Relaxed structures from a DFT study of Cr(CO)6 adsorbed on bare C54-TiSi2(001)

They can include metastable forms and reference structures, such as a clean host or a free molecule. Learned potentials proposed many of the starting structures, and made any amorphous part.

A slab (6 C, 1 Cr, 6 O, 64 Si and 32 Ti atoms), relaxed in r2SCAN+rVV10 with the first 48 atoms held:
109
Lattice="12.5473 0 0 -1.763 12.492 0 0 0 27" pbc="T T F"
Si 4.962 0.254 5
Ti 2.242 0.781 5
Si 12.07 1.307 5
Si 9.447 1.816 5
Ti 6.727 2.342 5
Si 4.008 2.869 5
Si 1.384 3.377 5
Ti 11.212 3.904 5
Si 8.493 4.43 5
Si 5.869 4.939 5
Ti 3.15 5.465 5
Si 0.43 5.992 5
Si 10.354 6.5 5
Ti 7.635 7.027 5
Si 4.915 7.553 5
Si 2.292 8.062 5
Ti -0.428 8.588 5
Si 9.4 9.115 5
Si 6.776 9.623 5
Ti 4.057 10.15 5
Si 1.337 10.676 5
Si -1.286 11.184 5
Ti 8.542 11.711 5
Si 5.822 12.238 5
Ti 0 0 7.127
Si 9.828 0.527 7.127
Si 7.204 1.035 7.127
Ti 4.485 1.562 7.127
Si 1.765 2.088 7.127
Si 11.689 2.596 7.127
Ti 8.97 3.123 7.127
Si 6.25 3.65 7.127
Si 3.627 4.158 7.127
Ti 0.907 4.684 7.127
Si 10.735 5.211 7.127
Si 8.112 5.719 7.127
Ti 5.392 6.246 7.127
Si 2.673 6.773 7.127
Si 0.049 7.281 7.127
Ti 9.877 7.808 7.127
Si 7.157 8.334 7.127
Si 4.534 8.842 7.127
Ti 1.815 9.369 7.127
Si -0.905 9.896 7.127
Si 9.019 10.404 7.127
Ti 6.299 10.931 7.127
Si 3.58 11.457 7.127
Si 0.956 11.965 7.127
Ti 6.293 0.004 9.248
Si 8.056 2.085 9.242
Si 9.861 4.196 9.236
Ti 11.659 6.24 9.249
Ti 3.601 7.819 9.248
Ti 8.099 9.369 9.239
Si 3.564 0.544 9.281
Ti 10.748 1.555 9.341
Si 5.402 2.59 9.316
Si -0.046 3.687 9.295
Ti 7.173 4.709 9.331
Si 4.453 5.226 9.337
Si 1.861 5.697 9.287
Si 8.921 6.811 9.27
Si 6.299 7.332 9.255
Si 0.898 8.316 9.252
Si 10.82 8.804 9.276
Si 5.356 9.925 9.283
Si 2.763 10.391 9.274
Ti 0.021 10.914 9.31
Si 9.87 11.414 9.254
Si 7.236 11.923 9.28
Si 0.953 1.006 9.359
Ti 2.667 3.098 9.359
Si 10.215 3.092 11.318
Si 0.517 9.472 11.335
Ti 8.58 0.775 11.366
Si 5.817 1.312 11.405
Si 7.688 3.18 11.361
Si -0.456 4.978 11.418
Ti 9.318 5.487 11.379
Si 6.63 6.238 11.378
Si 4.009 6.54 11.412
Ti 1.354 7.014 11.402
Si 11.134 7.487 11.392
Si 8.482 8.082 11.404
Ti 5.793 8.648 11.42
Si 3.082 9.098 11.393
Ti 10.313 10.057 11.398
Si 7.614 10.608 11.423
Si 5.043 11.252 11.386
Si 9.413 12.488 11.385
Ti 0.321 2.383 11.467
Si 2.235 4.505 11.535
Ti 2.315 11.745 11.483
Si -0.695 12.231 11.461
Si 3.224 1.868 11.64
Ti 5.031 3.924 11.554
C 2.48 0.316 12.589
C 3.3 3.522 12.81
O 1.487 11.803 13.166
O 4.403 4.025 13.379
C 0.274 2.338 13.764
Cr 2.069 2.043 13.909
O 11.652 2.47 13.892
C 3.721 1.642 14.81
C 1.391 0.685 14.968
C 1.94 3.489 15.068
O 4.654 1.405 15.417
O -0.816 12.31 15.575
O 1.843 4.41 15.745

A slab (6 C, 1 Cr, 6 O, 64 Si and 32 Ti atoms), relaxed in r2SCAN+rVV10 with the first 48 atoms held:
109
Lattice="12.5473 0 0 -1.763 12.492 0 0 0 27" pbc="T T F"
Si 4.962 0.254 5
Ti 2.242 0.781 5
Si 12.07 1.307 5
Si 9.447 1.816 5
Ti 6.727 2.342 5
Si 4.008 2.869 5
Si 1.384 3.377 5
Ti 11.212 3.904 5
Si 8.493 4.43 5
Si 5.869 4.939 5
Ti 3.15 5.465 5
Si 0.43 5.992 5
Si 10.354 6.5 5
Ti 7.635 7.027 5
Si 4.915 7.553 5
Si 2.292 8.062 5
Ti -0.428 8.588 5
Si 9.4 9.115 5
Si 6.776 9.623 5
Ti 4.057 10.15 5
Si 1.337 10.676 5
Si -1.286 11.184 5
Ti 8.542 11.711 5
Si 5.822 12.238 5
Ti 0 0 7.127
Si 9.828 0.527 7.127
Si 7.204 1.035 7.127
Ti 4.485 1.562 7.127
Si 1.765 2.088 7.127
Si 11.689 2.596 7.127
Ti 8.97 3.123 7.127
Si 6.25 3.65 7.127
Si 3.627 4.158 7.127
Ti 0.907 4.684 7.127
Si 10.735 5.211 7.127
Si 8.112 5.719 7.127
Ti 5.392 6.246 7.127
Si 2.673 6.773 7.127
Si 0.049 7.281 7.127
Ti 9.877 7.808 7.127
Si 7.157 8.334 7.127
Si 4.534 8.842 7.127
Ti 1.815 9.369 7.127
Si -0.905 9.896 7.127
Si 9.019 10.404 7.127
Ti 6.299 10.931 7.127
Si 3.58 11.457 7.127
Si 0.956 11.965 7.127
Si 5.402 2.608 9.249
Si 4.474 5.198 9.236
Si 6.333 7.267 9.245
Si 10.801 8.831 9.243
Si 5.36 9.894 9.247
Ti 0.039 10.922 9.236
Si 9.866 11.447 9.249
Si 7.228 11.957 9.25
Ti 6.272 0.001 9.303
Si 3.509 0.589 9.297
Si 0.942 1.001 9.317
Ti 10.746 1.527 9.323
Si 8.035 2.1 9.254
Ti 2.684 3.141 9.29
Si 9.958 4.119 9.293
Ti 7.205 4.675 9.298
Si 1.853 5.687 9.323
Ti -0.86 6.222 9.335
Si 8.977 6.745 9.278
Ti 3.611 7.819 9.327
Si 0.893 8.365 9.278
Ti 8.084 9.351 9.304
Si 2.727 10.442 9.264
Si -0.033 3.636 9.371
Ti 8.398 0.722 11.345
Si 4.135 6.326 11.325
Si 11.182 7.704 11.335
Si 5.731 1.433 11.355
Si 7.667 3.248 11.383
Ti 5.025 3.936 11.394
Si 6.704 6.117 11.352
Si 8.606 7.943 11.369
Ti 5.841 8.572 11.355
Si 3.093 9.315 11.371
Si 0.458 9.651 11.411
Ti 10.289 10.133 11.367
Si 7.568 10.788 11.383
Si 5.01 11.03 11.38
Ti 2.245 11.772 11.4
Si -0.491 12.058 11.429
Si 11.254 0.119 11.463
Si 3.234 1.914 11.464
Ti 0.433 2.224 11.547
Si 10.11 2.812 11.461
Ti 9.468 5.418 11.485
Ti 1.355 7.036 11.484
Si 2.459 4.328 11.6
Si -0.455 4.838 11.555
C 1.144 5.164 12.713
C 11.315 2.446 12.811
O 11.729 1.109 12.886
O 1.468 6.411 13.233
C 10.811 4.928 13.552
O 9.708 5.423 13.599
Cr -0.215 3.903 13.88
C 1.219 2.707 14.285
O 2.023 2.034 14.76
C 11.339 2.953 15.142
C 0.353 5.042 15.273
O 10.684 2.372 15.883
O 0.675 5.702 16.147

A slab (6 C, 1 Cr, 6 O, 64 Si and 32 Ti atoms), relaxed in r2SCAN+rVV10 with the first 48 atoms held:
109
Lattice="12.5473 0 0 -1.763 12.492 0 0 0 27" pbc="T T F"
Si 4.962 0.254 5
Ti 2.242 0.781 5
Si 12.07 1.307 5
Si 9.447 1.816 5
Ti 6.727 2.342 5
Si 4.008 2.869 5
Si 1.384 3.377 5
Ti 11.212 3.904 5
Si 8.493 4.43 5
Si 5.869 4.939 5
Ti 3.15 5.465 5
Si 0.43 5.992 5
Si 10.354 6.5 5
Ti 7.635 7.027 5
Si 4.915 7.553 5
Si 2.292 8.062 5
Ti -0.428 8.588 5
Si 9.4 9.115 5
Si 6.776 9.623 5
Ti 4.057 10.15 5
Si 1.337 10.676 5
Si -1.286 11.184 5
Ti 8.542 11.711 5
Si 5.822 12.238 5
Ti 0 0 7.127
Si 9.828 0.527 7.127
Si 7.204 1.035 7.127
Ti 4.485 1.562 7.127
Si 1.765 2.088 7.127
Si 11.689 2.596 7.127
Ti 8.97 3.123 7.127
Si 6.25 3.65 7.127
Si 3.627 4.158 7.127
Ti 0.907 4.684 7.127
Si 10.735 5.211 7.127
Si 8.112 5.719 7.127
Ti 5.392 6.246 7.127
Si 2.673 6.773 7.127
Si 0.049 7.281 7.127
Ti 9.877 7.808 7.127
Si 7.157 8.334 7.127
Si 4.534 8.842 7.127
Ti 1.815 9.369 7.127
Si -0.905 9.896 7.127
Si 9.019 10.404 7.127
Ti 6.299 10.931 7.127
Si 3.58 11.457 7.127
Si 0.956 11.965 7.127
Si 5.405 2.602 9.245
Ti 2.69 3.13 9.23
Si 9.891 4.174 9.249
Si 4.465 5.196 9.247
Ti -0.862 6.224 9.239
Si 9.881 11.447 9.25
Ti 6.263 0.021 9.285
Si 3.528 0.582 9.288
Si 0.921 1.061 9.25
Ti 10.781 1.566 9.302
Si 8.063 2.08 9.262
Si -0.033 3.681 9.289
Ti 7.179 4.679 9.297
Si 1.877 5.668 9.313
Si 8.951 6.757 9.258
Si 6.318 7.266 9.278
Si 0.92 8.31 9.291
Si 10.795 8.765 9.298
Ti 8.093 9.362 9.313
Si 5.371 9.926 9.348
Si 2.756 10.471 9.258
Si 7.219 11.985 9.293
Ti 3.602 7.847 9.389
Ti 0.018 10.908 9.351
Si 11.307 0.1 11.35
Si 5.755 1.434 11.331
Si 10.281 3.035 11.343
Si 2.557 9.343 11.328
Si 3.124 1.944 11.44
Ti 0.394 2.368 11.394
Si 7.678 3.244 11.363
Ti 4.973 3.884 11.381
Si -0.426 5.008 11.447
Ti 9.375 5.439 11.415
Si 6.666 6.062 11.406
Si 8.611 7.915 11.354
Ti 5.856 8.559 11.441
Ti 10.357 10.113 11.36
Si 7.797 10.78 11.405
Si 4.83 11.208 11.443
Si -0.469 12.425 11.358
Ti 8.485 0.734 11.524
Si 2.306 4.28 11.461
Si 4.137 6.255 11.474
Ti 1.402 6.931 11.462
Si 11.203 7.342 11.483
Si 0.219 9.281 11.47
Ti 2.267 11.839 11.488
C 3.878 8.283 12.095
C 6.396 11.326 12.559
O 3.215 7.07 12.693
C 3.447 11.037 13.271
O 6.685 12.479 13.27
Cr 4.854 9.782 13.528
O 2.492 11.75 13.564
C 6.243 8.558 13.949
O 7.024 7.927 14.53
C 3.743 8.876 14.712
C 5.513 10.732 14.995
O 3.032 8.369 15.453
O 5.917 11.259 15.926

A slab (6 C, 1 Cr, 6 O, 64 Si and 32 Ti atoms), relaxed in rev-vdW-DF2 with the first 48 atoms held:
109
Lattice="12.6175 0 0 -1.7729 12.5619 0 0 0 27.1512" pbc="T T F"
Si 4.99 0.255 5.028
Ti 2.255 0.785 5.028
Si 12.138 1.314 5.028
Si 9.5 1.826 5.028
Ti 6.765 2.355 5.028
Si 4.03 2.885 5.028
Si 1.392 3.396 5.028
Ti 11.275 3.926 5.028
Si 8.541 4.455 5.028
Si 5.902 4.967 5.028
Ti 3.168 5.496 5.028
Si 0.432 6.026 5.028
Si 10.412 6.536 5.028
Ti 7.678 7.066 5.028
Si 4.942 7.595 5.028
Si 2.305 8.107 5.028
Ti -0.43 8.636 5.028
Si 9.453 9.166 5.028
Si 6.814 9.677 5.028
Ti 4.08 10.207 5.028
Si 1.344 10.736 5.028
Si -1.293 11.247 5.028
Ti 8.59 11.777 5.028
Si 5.855 12.306 5.028
Ti 0 0 7.167
Si 9.883 0.53 7.167
Si 7.244 1.041 7.167
Ti 4.51 1.571 7.167
Si 1.775 2.1 7.167
Si 11.755 2.611 7.167
Ti 9.02 3.141 7.167
Si 6.285 3.67 7.167
Si 3.647 4.181 7.167
Ti 0.912 4.71 7.167
Si 10.795 5.24 7.167
Si 8.157 5.751 7.167
Ti 5.422 6.281 7.167
Si 2.688 6.811 7.167
Si 0.049 7.322 7.167
Ti 9.932 7.852 7.167
Si 7.197 8.381 7.167
Si 4.559 8.892 7.167
Ti 1.825 9.421 7.167
Si -0.91 9.951 7.167
Si 9.069 10.462 7.167
Ti 6.334 10.992 7.167
Si 3.6 11.521 7.167
Si 0.961 12.032 7.167
Ti 6.326 0.008 9.315
Si 3.587 0.55 9.326
Si 8.099 2.108 9.293
Si -0.039 3.699 9.336
Si 9.918 4.205 9.288
Si 1.865 5.727 9.337
Ti 11.728 6.273 9.319
Si 8.987 6.831 9.307
Si 6.331 7.349 9.311
Ti 3.62 7.865 9.298
Si 0.907 8.373 9.306
Si 10.87 8.864 9.321
Ti 8.143 9.422 9.318
Si 5.399 9.968 9.323
Si 2.771 10.444 9.328
Si 9.92 11.499 9.31
Si 7.261 12.008 9.314
Si 0.952 1.012 9.405
Ti 10.806 1.565 9.38
Si 5.415 2.621 9.357
Ti 2.675 3.119 9.41
Ti 7.216 4.733 9.369
Si 4.48 5.258 9.39
Ti 0.023 10.976 9.355
Ti 8.592 0.786 11.412
Si 10.266 3.075 11.386
Si 7.713 3.224 11.425
Ti 9.402 5.503 11.427
Si 6.667 6.225 11.45
Ti 1.356 7.064 11.45
Si 11.191 7.581 11.447
Si 8.567 8.039 11.445
Si 0.523 9.551 11.41
Ti 10.341 10.129 11.444
Si 5.051 11.244 11.432
Si 11.249 0.053 11.456
Si 5.807 1.363 11.454
Ti 0.342 2.383 11.507
Si -0.43 4.956 11.475
Si 4.015 6.593 11.486
Ti 5.854 8.676 11.46
Si 3.12 9.142 11.471
Si 7.625 10.764 11.459
Ti 2.321 11.822 11.52
Si -0.691 12.276 11.516
Ti 5.039 3.949 11.608
Si 2.2 4.528 11.607
Si 3.201 1.889 11.694
C 2.487 0.313 12.652
C 3.284 3.551 12.881
O 1.498 11.871 13.221
O 4.392 4.061 13.439
C 0.229 2.369 13.834
Cr 2.048 2.049 13.957
O 11.687 2.518 14.044
C 3.695 1.651 14.858
C 1.364 0.68 15.01
C 1.916 3.479 15.146
O 4.637 1.416 15.469
O -0.852 12.367 15.622
O 1.822 4.384 15.859

A slab (6 C, 1 Cr, 6 O, 64 Si and 32 Ti atoms), relaxed in vdW-DF2 with the first 48 atoms held:
109
Lattice="12.8861 0 0 -1.8106 12.8293 0 0 0 27.729" pbc="T T F"
Si 5.096 0.261 5.135
Ti 2.303 0.802 5.135
Si 12.396 1.342 5.135
Si 9.702 1.865 5.135
Ti 6.909 2.405 5.135
Si 4.116 2.946 5.135
Si 1.421 3.468 5.135
Ti 11.515 4.009 5.135
Si 8.722 4.55 5.135
Si 6.028 5.072 5.135
Ti 3.235 5.613 5.135
Si 0.442 6.154 5.135
Si 10.634 6.676 5.135
Ti 7.841 7.217 5.135
Si 5.048 7.757 5.135
Si 2.354 8.28 5.135
Ti -0.44 8.82 5.135
Si 9.654 9.361 5.135
Si 6.959 9.883 5.135
Ti 4.166 10.424 5.135
Si 1.373 10.964 5.135
Si -1.321 11.486 5.135
Ti 8.773 12.027 5.135
Si 5.979 12.568 5.135
Ti 0 0 7.319
Si 10.093 0.541 7.319
Si 7.399 1.063 7.319
Ti 4.606 1.604 7.319
Si 1.813 2.144 7.319
Si 12.005 2.666 7.319
Ti 9.212 3.207 7.319
Si 6.419 3.749 7.319
Si 3.725 4.27 7.319
Ti 0.931 4.811 7.319
Si 11.025 5.352 7.319
Si 8.331 5.873 7.319
Ti 5.538 6.415 7.319
Si 2.745 6.956 7.319
Si 0.05 7.478 7.319
Ti 10.144 8.019 7.319
Si 7.35 8.559 7.319
Si 4.656 9.081 7.319
Ti 1.864 9.622 7.319
Si -0.929 10.163 7.319
Si 9.262 10.685 7.319
Ti 6.469 11.226 7.319
Si 3.677 11.766 7.319
Si 0.982 12.288 7.319
Si 3.655 0.568 9.484
Si 8.268 2.162 9.466
Si 5.518 2.641 9.544
Si -0.03 3.769 9.509
Si 10.129 4.282 9.456
Ti 7.387 4.818 9.542
Si 1.899 5.824 9.503
Ti -0.902 6.409 9.531
Si 9.189 7.015 9.473
Si 6.479 7.457 9.496
Ti 3.692 8.037 9.517
Si 0.94 8.569 9.481
Si 11.056 9.076 9.513
Si 5.479 10.163 9.51
Si 7.478 12.276 9.47
Ti 4.667 12.815 9.516
Si 0.988 1.011 9.595
Ti 11.037 1.623 9.556
Ti 2.713 3.183 9.603
Si 4.584 5.331 9.557
Ti 8.277 9.649 9.612
Si 2.897 10.697 9.551
Ti 0.019 11.208 9.564
Si 10.073 11.757 9.565
Ti 9.65 5.632 11.548
Si 6.368 11.313 11.519
Ti 8.907 0.911 11.588
Si 5.866 1.371 11.648
Si 10.502 3.207 11.616
Si 7.902 3.279 11.645
Si 4.101 6.597 11.631
Ti 1.416 7.202 11.589
Si 11.477 7.858 11.639
Si 0.721 9.709 11.649
Ti 0.372 2.43 11.687
Si -0.386 4.971 11.652
Si 6.748 6.274 11.669
Si 8.646 7.983 11.746
Ti 5.944 8.746 11.656
Si 3.268 9.542 11.741
Ti 10.63 10.374 11.679
Ti 2.292 12.128 11.708
Si 11.505 0.081 11.753
Ti 5.185 4.001 11.817
Si -0.754 12.588 11.76
Si 2.231 4.655 11.889
Si 3.234 1.969 11.963
Si 8.165 10.096 12.597
C 2.508 0.38 12.859
C 3.336 3.628 13.106
O 1.502 12.191 13.447
O 4.465 4.128 13.66
C 0.217 2.459 14.145
Cr 2.068 2.093 14.322
O 11.949 2.63 14.358
C 3.798 1.665 15.194
C 1.368 0.678 15.395
C 1.967 3.546 15.562
O 4.765 1.424 15.763
O -0.881 12.616 15.988
O 1.894 4.45 16.281

A slab (6 C, 1 Cr, 6 O, 64 Si and 32 Ti atoms), relaxed in optB88-vdW with the first 48 atoms held:
109
Lattice="12.6778 0 0 -1.7814 12.6219 0 0 0 27.2808" pbc="T T F"
Si 5.014 0.257 5.052
Ti 2.265 0.789 5.052
Si 12.195 1.321 5.052
Si 9.545 1.835 5.052
Ti 6.797 2.366 5.052
Si 4.05 2.899 5.052
Si 1.398 3.412 5.052
Ti 11.329 3.945 5.052
Si 8.581 4.476 5.052
Si 5.93 4.99 5.052
Ti 3.183 5.522 5.052
Si 0.434 6.054 5.052
Si 10.462 6.568 5.052
Ti 7.714 7.1 5.052
Si 4.966 7.632 5.052
Si 2.316 8.146 5.052
Ti -0.433 8.677 5.052
Si 9.498 9.21 5.052
Si 6.847 9.723 5.052
Ti 4.099 10.256 5.052
Si 1.351 10.787 5.052
Si -1.299 11.3 5.052
Ti 8.631 11.833 5.052
Si 5.883 12.365 5.052
Ti 0 0 7.201
Si 9.93 0.532 7.201
Si 7.279 1.046 7.201
Ti 4.532 1.578 7.201
Si 1.783 2.11 7.201
Si 11.811 2.623 7.201
Ti 9.063 3.156 7.201
Si 6.315 3.688 7.201
Si 3.665 4.201 7.201
Ti 0.916 4.733 7.201
Si 10.847 5.265 7.201
Si 8.196 5.779 7.201
Ti 5.448 6.311 7.201
Si 2.701 6.843 7.201
Si 0.049 7.357 7.201
Ti 9.98 7.889 7.201
Si 7.231 8.421 7.201
Si 4.581 8.934 7.201
Ti 1.834 9.466 7.201
Si -0.914 9.999 7.201
Si 9.113 10.512 7.201
Ti 6.364 11.045 7.201
Si 3.617 11.576 7.201
Si 0.966 12.089 7.201
Si 8.144 2.115 9.335
Si 9.958 4.234 9.328
Ti 11.785 6.303 9.35
Si 6.357 7.392 9.349
Ti 3.636 7.904 9.346
Si 0.913 8.416 9.344
Ti 8.184 9.463 9.332
Si 9.975 11.542 9.347
Ti 6.359 0.008 9.351
Si 3.6 0.553 9.363
Ti 10.856 1.572 9.435
Si 5.442 2.628 9.398
Si -0.043 3.727 9.378
Ti 7.255 4.757 9.419
Si 4.51 5.275 9.43
Si 1.877 5.749 9.374
Si 9.024 6.881 9.357
Si 10.925 8.896 9.363
Si 5.421 10.025 9.368
Si 2.784 10.501 9.363
Ti 0.018 11.031 9.404
Si 7.303 12.042 9.367
Si 0.957 1.012 9.458
Ti 2.682 3.131 9.454
Ti 8.661 0.781 11.443
Si 10.306 3.123 11.436
Si 11.29 0.004 11.504
Si 5.828 1.372 11.497
Ti 0.322 2.406 11.544
Si 7.757 3.211 11.483
Si -0.434 5.005 11.528
Ti 9.428 5.546 11.463
Si 6.701 6.285 11.494
Si 4.051 6.584 11.514
Ti 1.38 7.098 11.479
Si 11.252 7.589 11.502
Si 8.582 8.152 11.517
Ti 5.858 8.724 11.502
Si 3.116 9.232 11.502
Si 0.538 9.583 11.457
Ti 10.421 10.167 11.483
Si 7.696 10.715 11.543
Si 5.112 11.327 11.486
Ti 2.347 11.883 11.565
Si -0.712 12.36 11.584
Ti 5.082 3.969 11.652
Si 2.198 4.55 11.67
Si 3.207 1.9 11.752
C 2.501 0.321 12.697
C 3.3 3.566 12.915
O 1.514 11.94 13.262
O 4.412 4.071 13.477
C 0.245 2.355 13.866
Cr 2.064 2.061 14.028
O 11.752 2.487 14.025
C 3.724 1.68 14.934
C 1.391 0.691 15.097
C 1.919 3.517 15.194
O 4.669 1.456 15.542
O -0.825 12.439 15.716
O 1.819 4.441 15.88

The free adsorbate (6 C, 1 Cr and 6 O atoms), relaxed in optB88-vdW:
13
pbc="F F F"
Cr 0 0 0
C 1.68 0.561 -0.707
O 2.691 0.901 -1.133
C -0.837 0.429 -1.659
O -1.339 0.687 -2.66
C -1.681 -0.56 0.707
O -2.692 -0.899 1.133
C -0.325 1.772 0.626
O -0.519 2.839 1.004
C 0.322 -1.773 -0.625
O 0.514 -2.841 -1.002
C 0.84 -0.43 1.657
O 1.346 -0.688 2.656

A slab (64 Si and 32 Ti atoms), relaxed in vdW-DF2 with the first 48 atoms held:
96
Lattice="12.8861 0 0 -1.8106 12.8293 0 0 0 27.729" pbc="T T F"
Si 5.096 0.261 5.135
Ti 2.303 0.802 5.135
Si 12.396 1.342 5.135
Si 9.702 1.865 5.135
Ti 6.909 2.405 5.135
Si 4.116 2.946 5.135
Si 1.421 3.468 5.135
Ti 11.515 4.009 5.135
Si 8.722 4.55 5.135
Si 6.028 5.072 5.135
Ti 3.235 5.613 5.135
Si 0.442 6.154 5.135
Si 10.634 6.676 5.135
Ti 7.841 7.217 5.135
Si 5.048 7.757 5.135
Si 2.354 8.28 5.135
Ti -0.44 8.82 5.135
Si 9.654 9.361 5.135
Si 6.959 9.883 5.135
Ti 4.166 10.424 5.135
Si 1.373 10.964 5.135
Si -1.321 11.486 5.135
Ti 8.773 12.027 5.135
Si 5.979 12.568 5.135
Ti 0 0 7.319
Si 10.093 0.541 7.319
Si 7.399 1.063 7.319
Ti 4.606 1.604 7.319
Si 1.813 2.144 7.319
Si 12.005 2.666 7.319
Ti 9.212 3.207 7.319
Si 6.419 3.749 7.319
Si 3.725 4.27 7.319
Ti 0.931 4.811 7.319
Si 11.025 5.352 7.319
Si 8.331 5.873 7.319
Ti 5.538 6.415 7.319
Si 2.745 6.956 7.319
Si 0.05 7.478 7.319
Ti 10.144 8.019 7.319
Si 7.35 8.559 7.319
Si 4.656 9.081 7.319
Ti 1.864 9.622 7.319
Si -0.929 10.163 7.319
Si 9.262 10.685 7.319
Ti 6.469 11.226 7.319
Si 3.677 11.766 7.319
Si 0.982 12.288 7.319
Ti 6.442 0 9.528
Si 3.629 0.527 9.454
Ti 11.048 1.641 9.541
Si 8.234 2.111 9.549
Si 5.62 2.626 9.504
Si 0.032 3.746 9.527
Si 10.157 4.277 9.482
Si 4.602 5.366 9.494
Si 1.883 5.796 9.471
Ti -0.904 6.413 9.545
Si 9.193 7.037 9.474
Si 6.474 7.465 9.493
Si 0.922 8.55 9.484
Si 11.042 9.083 9.524
Si 5.457 10.203 9.504
Si 2.843 10.72 9.549
Ti 0.028 11.188 9.543
Si 7.448 12.3 9.454
Si 1.007 1.052 9.551
Ti 2.823 3.168 9.584
Ti 7.394 4.794 9.582
Ti 3.684 8.037 9.582
Ti 8.254 9.664 9.587
Si 10.069 11.779 9.552
Ti 9.643 5.682 11.542
Ti 1.433 7.143 11.545
Ti 9.182 0.861 11.62
Si 4.942 1.406 11.574
Ti 5.181 4.046 11.612
Ti 5.901 8.785 11.615
Si 6.134 11.423 11.577
Ti 1.89 11.973 11.62
Ti 0.51 2.413 11.66
Si 10.446 3.252 11.718
Si 2.484 4.76 11.726
Si -0.437 4.911 11.673
Si 6.809 6.298 11.668
Si 4.269 6.536 11.67
Si 11.518 7.916 11.666
Si 8.602 8.067 11.736
Si 0.64 9.575 11.724
Ti 10.58 10.416 11.658
Si 11.708 0.162 11.766
Si 7.895 3.163 11.776
Si 3.193 9.674 11.776
Si -0.639 12.666 11.766
Si 3.032 2.611 12.527
Si 8.057 10.223 12.515
